Relaxed structures: V(110) on C-ended Ti3AlC(001) (antiperovskite structure)

The metal film is strained to fit the substrate, and the learned potential PET-MAD placed it. DFT then relaxed the substrate's upper half and the film's two nearest planes, with the rest of the film rigid.

The interface (6 Al, 6 C, 18 Ti and 32 V atoms), relaxed in r2SCAN+rVV10:
62
Lattice="4.1604 4.1604 0 -8.3208 4.1604 0 0 0 25.6656" pbc="T T F"
Ti -2.081 2.08 5.5
Ti 2.08 2.08 5.5
Ti -2.081 6.24 5.5
Al 0 0 5.611
Al -4.16 4.16 5.611
Al 0 4.16 5.611
Ti -4.16 2.08 7.549
C -2.08 2.08 7.549
Ti 0 2.08 7.549
C 2.08 2.08 7.549
Ti -6.241 4.16 7.549
Ti -2.08 4.16 7.549
Ti 2.08 4.16 7.549
Ti -4.16 6.24 7.549
C -2.08 6.241 7.549
Ti -2.082 2.082 9.57
Al -8.289 4.147 9.6
Al -4.19 4.177 9.598
Al 0.001 4.159 9.573
Ti 2.062 2.118 9.668
Ti -2.06 6.202 9.669
Ti 0 2.176 11.531
Ti -2.13 4.149 11.522
Ti 2.119 4.17 11.515
Ti -0.002 6.135 11.536
C -2.081 2.08 11.632
Ti -6.234 4.161 11.6
Ti -4.158 6.245 11.594
C -6.213 6.211 12.187
C -2.104 6.273 12.19
V -2.077 2.081 13.619
V 0.66 1.519 13.824
V -4.809 2.649 13.825
V 2.595 3.471 13.836
V -2.582 4.857 13.839
V 0.003 4.16 13.85
V -5.155 5.17 13.852
V -3.154 7.32 13.853
V -1.039 3.117 15.825
V 1.052 5.213 15.824
V -0.525 0.53 15.877
V 1.549 2.614 15.863
V -3.621 3.641 15.878
V -6.233 4.166 15.871
V -1.535 5.717 15.864
V -4.154 6.246 15.88
V 0.529 1.567 17.89
V -2.071 2.087 17.89
V -4.672 2.607 17.89
V 2.609 3.647 17.89
V 0.009 4.167 17.89
V -2.591 4.687 17.89
V -5.192 5.207 17.89
V -3.111 7.288 17.89
V -0.511 0.527 19.994
V 1.569 2.607 19.994
V -1.031 3.127 19.994
V -3.631 3.647 19.994
V -6.232 4.167 19.994
V 1.049 5.207 19.994
V -1.551 5.727 19.994
V -4.151 6.247 19.994

The substrate's slab alone (6 Al, 6 C and 18 Ti atoms), relaxed in r2SCAN+rVV10:
30
Lattice="4.1604 4.1604 0 -8.3208 4.1604 0 0 0 25.6656" pbc="T T F"
Ti -2.081 2.08 5.5
Ti 2.08 2.08 5.5
Ti -2.081 6.24 5.5
Al 0 0 5.611
Al -4.16 4.16 5.611
Al 0 4.16 5.611
Ti -4.16 2.08 7.549
C -2.08 2.08 7.549
Ti 0 2.08 7.549
C 2.08 2.08 7.549
Ti -6.241 4.16 7.549
Ti -2.08 4.16 7.549
Ti 2.08 4.16 7.549
Ti -4.16 6.24 7.549
C -2.08 6.241 7.549
Al -0.001 0 9.636
Ti -2.081 2.08 9.614
Ti 2.08 2.08 9.614
Al -4.161 4.16 9.636
Al -0.001 4.16 9.636
Ti -2.081 6.24 9.614
Ti -0.001 2.08 11.551
Ti -6.241 4.16 11.55
Ti -2.081 4.16 11.55
Ti 2.079 4.16 11.55
Ti -4.161 6.24 11.551
Ti -0.001 6.24 11.551
C -2.081 2.08 11.861
C 2.079 2.08 11.861
C -2.081 6.24 11.861

The strained film alone (32 V atoms), relaxed in r2SCAN+rVV10:
32
Lattice="4.1604 4.1604 0 -8.3208 4.1604 0 0 0 25.6656" pbc="T T F"
V 0.121 1.674 14.393
V -2.48 2.194 14.393
V -5.08 2.714 14.393
V 2.201 3.754 14.393
V -0.4 4.274 14.393
V -3 4.794 14.393
V -5.6 5.314 14.393
V -3.52 7.394 14.393
V -0.919 0.634 16.305
V 1.161 2.715 16.305
V -1.439 3.235 16.305
V -4.039 3.755 16.305
V -6.64 4.275 16.305
V 0.641 5.315 16.305
V -1.959 5.835 16.305
V -4.559 6.355 16.305
V 0.124 1.675 18.346
V -2.477 2.195 18.346
V -5.077 2.715 18.346
V 2.204 3.755 18.346
V -0.396 4.275 18.346
V -2.996 4.795 18.346
V -5.597 5.315 18.346
V -3.517 7.396 18.346
V -0.916 0.635 20.451
V 1.164 2.715 20.451
V -1.436 3.235 20.451
V -4.037 3.755 20.451
V -6.637 4.275 20.451
V 0.644 5.315 20.451
V -1.956 5.835 20.451
V -4.557 6.355 20.451
